Relaxed surfaces of AlTiN2 (P4/mmm)

Miller indices refer to the conventional cell with roughly a = 2.9 Å, c = 4.3 Å. A slab's termination, or an adsorbate's site, needn't be the most stable one. Unless it was free, the lattice is the bulk crystal's, which may come from another functional.

A (110) slab (4 Al, 8 N and 4 Ti atoms), relaxed in r2SCAN:
16
Lattice="4.1394 0 0 0 4.2044 0 0 0 20.9091" pbc="T T F"
N 0 2.102 7.235
N 2.07 0 7.426
Ti 2.07 2.102 7.44
Al 0 0 7.452
N 0 0 9.448
Al 2.07 0 9.424
N 2.07 2.102 9.382
Ti 0 2.102 9.474
Ti 2.07 2.102 11.435
Al 0 0 11.485
N 2.07 0 11.461
N 0 2.102 11.527
N 0 0 13.483
Al 2.07 0 13.457
Ti 0 2.102 13.469
N 2.07 2.102 13.674

A (110) slab with OH added as an adsorbate (8 Al, 1 H, 16 N, 1 O and 8 Ti atoms), relaxed in r2SCAN with the first 16 atoms held:
34
Lattice="4.1394 4.2044 0 -4.1394 4.2044 0 0 0 20.9091" pbc="T T F"
N 0 2.102 5.985
N 0 6.307 5.985
Al 0 0 6.202
Ti -2.07 2.102 6.19
Ti 2.07 2.102 6.19
N -2.07 4.204 6.176
Al 0 4.204 6.202
N 2.07 4.204 6.176
N -2.07 2.102 8.132
N 2.07 2.102 8.132
N 0 0 8.198
Ti 0 2.102 8.224
Al -2.07 4.204 8.174
N 0 4.204 8.198
Al 2.07 4.204 8.174
Ti 0 6.307 8.224
N -2.07 4.204 10.146
Ti -2.07 2.131 10.207
N 2.07 4.204 10.194
Ti -2.07 6.277 10.209
N 0.001 2.102 10.276
Al -4.1 4.205 10.267
Al -0.039 4.205 10.268
N -0.001 6.307 10.276
Ti 0.001 2.102 12.228
N 0.008 4.205 12.231
Al 2.069 4.207 12.202
N 4.131 4.205 12.231
Ti -0.001 6.308 12.228
N 2.07 2.148 12.381
N 2.07 6.264 12.357
Al -2.068 4.182 12.713
O -2.069 4.059 14.441
H -2.07 4.837 14.997

A (110) slab with OH added as an adsorbate (8 Al, 1 H, 16 N, 1 O and 8 Ti atoms), relaxed in r2SCAN with the first 16 atoms held:
34
Lattice="4.1394 4.2044 0 -4.1394 4.2044 0 0 0 20.9091" pbc="T T F"
N 0 2.102 5.985
N 0 6.307 5.985
Al 0 0 6.202
Ti -2.07 2.102 6.19
Ti 2.07 2.102 6.19
N -2.07 4.204 6.176
Al 0 4.204 6.202
N 2.07 4.204 6.176
N -2.07 2.102 8.132
N 2.07 2.102 8.132
N 0 0 8.198
Ti 0 2.102 8.224
Al -2.07 4.204 8.174
N 0 4.204 8.198
Al 2.07 4.204 8.174
Ti 0 6.307 8.224
Ti -2.051 2.102 10.19
Ti 2.052 2.102 10.188
N -2.069 4.204 10.207
N 2.07 4.205 10.207
Al 0.001 0.05 10.254
N 0.002 2.102 10.298
Al 0 4.154 10.254
N 0.001 6.307 10.268
Al -2.07 4.204 12.2
N 0.001 4.206 12.219
Al 2.07 4.204 12.201
Ti -0.002 6.306 12.194
N 0.001 8.407 12.219
N -2.051 6.306 12.371
N 2.051 6.306 12.382
Ti 0.007 2.102 12.587
O 0.021 2.102 14.435
H -0.769 2.103 14.978

A (110) slab (8 Al, 16 N and 8 Ti atoms), relaxed in r2SCAN with the first 16 atoms held:
32
Lattice="4.1394 4.2044 0 -4.1394 4.2044 0 0 0 20.9091" pbc="T T F"
N 0 2.102 5.985
N 0 6.307 5.985
Al 0 0 6.202
Ti -2.07 2.102 6.19
Ti 2.07 2.102 6.19
N -2.07 4.204 6.176
Al 0 4.204 6.202
N 2.07 4.204 6.176
N -2.07 2.102 8.132
N 2.07 2.102 8.132
N 0 0 8.198
Ti 0 2.102 8.224
Al -2.07 4.204 8.174
N 0 4.204 8.198
Al 2.07 4.204 8.174
Ti 0 6.307 8.224
Ti -2.07 2.102 10.185
Ti 2.07 2.102 10.185
N -2.07 4.204 10.209
Al 0.001 4.204 10.232
N 2.07 4.204 10.209
Al 4.139 4.204 10.232
N 0 2.102 10.274
N 0 6.306 10.274
Ti 0 2.102 12.217
Al -2.07 4.203 12.2
N 0.001 4.204 12.233
Al 2.07 4.205 12.2
N 4.138 4.204 12.233
Ti -0.001 6.306 12.217
N -2.07 2.104 12.415
N -2.07 6.305 12.415

A (110) slab (8 Al, 16 N and 8 Ti atoms), relaxed in HSE06+D4 with the first 16 atoms held:
32
Lattice="4.1394 4.2044 0 -4.1394 4.2044 0 0 0 20.9091" pbc="T T F"
N 0 2.102 5.985
N 0 6.307 5.985
Al 0 0 6.202
Ti -2.07 2.102 6.19
Ti 2.07 2.102 6.19
N -2.07 4.204 6.176
Al 0 4.204 6.202
N 2.07 4.204 6.176
N -2.07 2.102 8.132
N 2.07 2.102 8.132
N 0 0 8.198
Ti 0 2.102 8.224
Al -2.07 4.204 8.174
N 0 4.204 8.198
Al 2.07 4.204 8.174
Ti 0 6.307 8.224
Ti -2.07 2.102 10.148
Ti 2.07 2.102 10.148
Al 0 0 10.197
N -2.07 4.204 10.175
Al 0 4.204 10.197
N 2.07 4.204 10.175
N 0 2.102 10.251
N 0 6.307 10.251
Al -2.07 4.204 12.146
Al 2.07 4.204 12.146
N 0 0 12.181
Ti 0 2.102 12.15
N 0 4.204 12.181
Ti 0 6.307 12.15
N -2.07 2.102 12.366
N 2.07 2.102 12.366

A (110) slab with OH added as an adsorbate (8 Al, 1 H, 16 N, 1 O and 8 Ti atoms), relaxed in HSE06+D4 with the first 16 atoms held:
34
Lattice="4.1394 4.2044 0 -4.1394 4.2044 0 0 0 20.9091" pbc="T T F"
N 0 2.102 5.985
N 0 6.307 5.985
Al 0 0 6.202
Ti -2.07 2.102 6.19
Ti 2.07 2.102 6.19
N -2.07 4.204 6.176
Al 0 4.204 6.202
N 2.07 4.204 6.176
N -2.07 2.102 8.132
N 2.07 2.102 8.132
N 0 0 8.198
Ti 0 2.102 8.224
Al -2.07 4.204 8.174
N 0 4.204 8.198
Al 2.07 4.204 8.174
Ti 0 6.307 8.224
N -2.07 4.204 10.139
Ti -2.07 2.132 10.169
N 0.001 2.102 10.248
Al -4.105 4.205 10.224
Al -0.034 4.205 10.224
N 2.07 4.204 10.154
Ti -2.07 6.276 10.172
N -0.001 6.307 10.248
Al 2.07 4.206 12.134
Ti 0.001 2.103 12.163
N 0.016 4.205 12.173
N 4.123 4.205 12.173
Ti -0.001 6.308 12.164
N 2.07 2.151 12.312
N 2.07 6.259 12.287
Al -2.069 4.185 12.602
O -2.069 4.062 14.328
H -2.074 4.839 14.88
